Relaxed structures from a DFT study of Te on O's site at the inversion domain boundary of the type IDB* on (10-10) in ZnO (P63mc)

They can include metastable forms and reference structures, such as a clean host or a free molecule. Learned potentials proposed many of the starting structures, and made any amorphous part.

A guest at one site (O143TeZn144), relaxed in r2SCAN:
288
Lattice="9.7068 0 0 0 10.4233 0 0 0 33.7427" pbc="T T T"
Te 0.004 3.309 0.836
O 3.285 8.434 0.838
O 6.429 8.434 0.838
Zn 3.292 10.393 0.836
Zn 6.422 10.393 0.836
Zn 0.004 0.072 0.864
O 3.319 3.221 0.883
O 6.396 3.221 0.883
Zn 3.212 5.203 0.899
Zn 6.503 5.203 0.899
Zn 0.004 5.815 0.869
O 0.004 8.455 0.865
O 4.857 0.613 1.846
O 4.857 5.8 1.827
Zn 4.857 7.766 1.818
O 1.686 0.467 1.871
O 8.029 0.466 1.871
Zn 4.857 2.589 1.872
O 1.695 6.01 1.865
O 8.02 6.01 1.865
Zn 1.675 7.985 1.851
Zn 8.039 7.985 1.851
Zn 1.957 2.41 2.048
Zn 7.758 2.41 2.048
O 4.857 3.209 3.74
Zn 1.636 5.201 3.659
Zn 4.857 5.194 3.699
Zn 8.078 5.201 3.659
O 4.857 8.412 3.687
Zn 4.857 10.386 3.708
O 1.703 3.216 3.817
O 8.012 3.216 3.817
O 1.623 8.434 3.757
O 8.092 8.434 3.757
Zn 1.625 10.393 3.785
Zn 8.09 10.393 3.785
Zn 0.004 2.621 4.621
O 0.004 5.785 4.609
O 3.244 5.809 4.643
O 6.47 5.809 4.643
Zn 0.004 7.755 4.636
Zn 3.252 7.776 4.639
Zn 6.463 7.776 4.639
O 0.004 0.641 4.654
O 3.261 0.605 4.669
O 6.453 0.605 4.669
Zn 3.295 2.575 4.751
Zn 6.42 2.575 4.751
O 0.004 3.218 6.513
Zn 0.004 5.196 6.496
Zn 3.24 5.208 6.521
Zn 6.475 5.208 6.521
O 0.004 8.433 6.497
O 3.245 8.425 6.507
O 6.47 8.425 6.507
Zn 0.004 10.413 6.526
Zn 3.248 10.4 6.547
Zn 6.467 10.4 6.547
O 3.254 3.23 6.588
O 6.46 3.23 6.588
O 1.623 0.589 7.434
O 8.092 0.589 7.434
Zn 1.609 2.62 7.432
Zn 8.106 2.62 7.432
O 1.614 5.806 7.418
O 4.857 5.806 7.434
O 8.101 5.806 7.418
Zn 1.619 7.831 7.408
Zn 4.857 7.827 7.425
Zn 8.096 7.831 7.408
O 4.857 0.588 7.46
Zn 4.857 2.621 7.495
Zn 1.621 0.624 9.402
Zn 4.857 0.611 9.427
Zn 8.094 0.624 9.402
O 1.619 2.65 9.398
O 4.857 2.637 9.446
O 8.096 2.65 9.398
Zn 1.619 5.838 9.384
Zn 4.857 5.837 9.4
Zn 8.096 5.838 9.384
O 1.621 7.866 9.376
O 4.857 7.867 9.39
O 8.094 7.866 9.376
O 0.004 0.023 10.307
O 3.231 0.018 10.315
O 6.483 0.018 10.315
Zn 0.004 3.261 10.3
Zn 3.229 3.262 10.309
Zn 6.486 3.262 10.309
O 0.004 5.239 10.299
O 3.235 5.239 10.3
O 6.48 5.239 10.3
Zn 0.004 8.468 10.285
Zn 3.235 8.464 10.291
Zn 6.48 8.464 10.291
Zn 0.004 0.664 12.173
Zn 3.237 0.665 12.179
Zn 6.478 0.665 12.179
O 0.004 2.637 12.172
O 3.235 2.637 12.18
O 6.479 2.637 12.18
Zn 0.004 5.878 12.167
Zn 3.238 5.876 12.17
Zn 6.477 5.876 12.17
O 0.004 7.85 12.161
O 3.238 7.848 12.166
O 6.477 7.848 12.166
O 1.619 0.03 13.096
O 4.857 0.031 13.094
O 8.096 0.03 13.096
Zn 1.618 3.268 13.098
Zn 4.857 3.266 13.094
Zn 8.097 3.268 13.098
O 1.62 5.244 13.09
O 4.857 5.243 13.088
O 8.095 5.244 13.09
Zn 1.62 8.478 13.089
Zn 4.857 8.478 13.087
Zn 8.095 8.478 13.089
Zn 1.621 0.663 14.96
Zn 4.857 0.663 14.959
Zn 8.094 0.663 14.96
O 1.621 2.638 14.962
O 4.857 2.638 14.96
O 8.094 2.638 14.962
Zn 1.622 5.876 14.956
Zn 4.857 5.875 14.954
Zn 8.093 5.876 14.956
O 4.857 7.85 14.955
O 1.621 7.85 14.955
O 8.093 7.85 14.955
O 0.004 0.032 15.885
O 3.24 0.032 15.884
O 6.475 0.032 15.884
Zn 0.004 3.27 15.885
Zn 3.24 3.269 15.883
Zn 6.475 3.269 15.883
O 0.004 5.246 15.882
O 3.24 5.245 15.881
O 6.475 5.245 15.881
Zn 0.004 8.48 15.882
Zn 3.24 8.48 15.881
Zn 6.475 8.48 15.881
Zn 0.004 0.664 17.749
Zn 3.24 0.663 17.748
Zn 6.475 0.663 17.748
O 0.004 2.639 17.748
O 3.239 2.639 17.747
O 6.476 2.639 17.747
Zn 0.004 5.876 17.746
Zn 3.24 5.876 17.746
Zn 6.475 5.876 17.746
O 0.004 7.852 17.746
O 3.24 7.852 17.746
O 6.475 7.852 17.746
O 1.622 0.034 18.674
O 4.857 0.034 18.674
O 8.093 0.034 18.674
Zn 1.622 3.272 18.669
Zn 4.857 3.272 18.668
Zn 8.093 3.272 18.669
O 1.622 5.247 18.672
O 4.857 5.247 18.672
O 8.093 5.247 18.672
Zn 1.622 8.482 18.671
Zn 4.857 8.482 18.671
Zn 8.093 8.482 18.671
Zn 1.621 0.664 20.54
Zn 4.857 0.664 20.54
Zn 8.094 0.664 20.54
O 1.619 2.64 20.533
O 4.857 2.641 20.532
O 8.095 2.64 20.533
Zn 1.62 5.877 20.538
Zn 4.857 5.877 20.538
Zn 8.095 5.877 20.538
O 1.621 7.853 20.537
O 4.857 7.853 20.537
O 8.094 7.853 20.537
Zn 3.238 3.276 21.445
Zn 6.477 3.276 21.445
O 0.004 0.036 21.467
O 3.239 0.036 21.462
O 6.476 0.036 21.462
Zn 0.004 3.275 21.453
O 0.004 5.248 21.465
O 3.239 5.248 21.461
O 6.476 5.248 21.461
Zn 0.004 8.487 21.459
Zn 3.239 8.488 21.455
Zn 6.476 8.488 21.455
Zn 0.004 0.656 23.343
Zn 3.238 0.656 23.338
Zn 6.477 0.656 23.338
O 0.004 2.635 23.319
O 3.236 2.634 23.31
O 6.479 2.634 23.31
Zn 0.004 5.87 23.341
Zn 3.236 5.872 23.335
Zn 6.479 5.872 23.335
O 0.004 7.848 23.325
O 3.236 7.849 23.321
O 6.479 7.849 23.321
O 4.857 0.048 24.237
O 1.622 0.05 24.247
O 8.093 0.05 24.247
Zn 1.623 3.241 24.218
Zn 4.857 3.247 24.194
Zn 8.092 3.241 24.218
O 1.622 5.267 24.246
O 4.857 5.273 24.235
O 8.093 5.267 24.246
Zn 1.621 8.446 24.234
Zn 4.857 8.443 24.224
Zn 8.094 8.446 24.234
Zn 1.623 0.004 26.213
Zn 4.857 0.001 26.2
Zn 8.092 0.004 26.213
O 1.626 3.191 26.181
O 4.857 3.194 26.151
O 8.089 3.191 26.181
Zn 1.624 5.219 26.215
Zn 4.857 5.219 26.203
Zn 8.09 5.219 26.215
O 1.621 8.401 26.201
O 4.857 8.4 26.189
O 8.094 8.401 26.201
O 0.004 0.603 27.118
O 3.244 0.605 27.112
O 6.47 0.605 27.112
Zn 0.004 2.581 27.067
Zn 3.255 2.584 27.063
Zn 6.46 2.584 27.063
O 0.004 5.818 27.119
O 3.244 5.819 27.12
O 6.471 5.819 27.12
Zn 0.004 7.797 27.11
Zn 3.243 7.796 27.101
Zn 6.472 7.796 27.101
O 0.004 3.207 28.94
O 3.287 3.219 28.924
O 6.428 3.219 28.924
Zn 0.004 5.183 28.992
Zn 3.252 5.19 28.996
Zn 6.463 5.19 28.996
O 0.004 8.413 28.99
O 3.248 8.415 28.977
O 6.467 8.415 28.977
Zn 0.004 10.385 28.988
Zn 3.255 10.385 28.977
Zn 6.46 10.385 28.977
Zn 1.666 2.585 29.787
Zn 8.048 2.585 29.787
O 1.631 0.608 29.887
O 4.857 0.603 29.924
O 8.084 0.608 29.887
Zn 4.857 2.586 29.928
O 1.626 5.807 29.912
O 4.857 5.819 29.945
O 8.089 5.807 29.912
Zn 1.63 7.778 29.903
Zn 4.857 7.796 29.928
Zn 8.084 7.778 29.903
O 1.681 3.213 31.643
O 8.034 3.213 31.643
Zn 1.694 10.395 31.749
Zn 8.021 10.395 31.749
O 4.857 3.206 31.792
Zn 1.591 5.196 31.8
Zn 4.857 5.179 31.815
Zn 8.124 5.196 31.8
O 1.679 8.435 31.759
O 4.857 8.427 31.795
O 8.035 8.435 31.759
Zn 4.857 10.408 31.795
Zn 0.004 2.409 32.269
O 0.004 0.469 32.645
O 0.004 6.007 32.644
O 3.25 0.639 32.737
O 6.465 0.639 32.737
Zn 3.222 2.627 32.742
Zn 6.493 2.627 32.742
O 3.226 5.787 32.75
O 6.489 5.787 32.75
Zn 3.251 7.763 32.731
Zn 6.464 7.763 32.731
Zn 0.004 7.983 32.663
